Relaxed structures from a DFT study of the gas-phase ligand exchange ScCl3 + Si2H6 → ScHCl2 + SiH3SiH2Cl

They can include metastable forms and fragments. Learned potentials proposed many of the starting structures.

The reactants' complex (3 Cl, 6 H, 1 Sc and 2 Si atoms, singlet), relaxed in ωB97X-D3(BJ):
12
pbc="F F F"
Sc 1.603 1.055 -0.986
Cl 0.753 2.587 0.482
Cl 2.606 -0.827 -0.164
Cl 2.158 1.754 -3.078
Si -0.824 -0.319 1.658
H -1.481 -1.495 2.291
H 0.557 -0.182 2.161
H -1.635 0.894 1.908
Si -0.912 -0.822 -0.622
H -0.159 0.153 -1.513
H -2.286 -0.646 -1.15
H -0.38 -2.152 -0.988
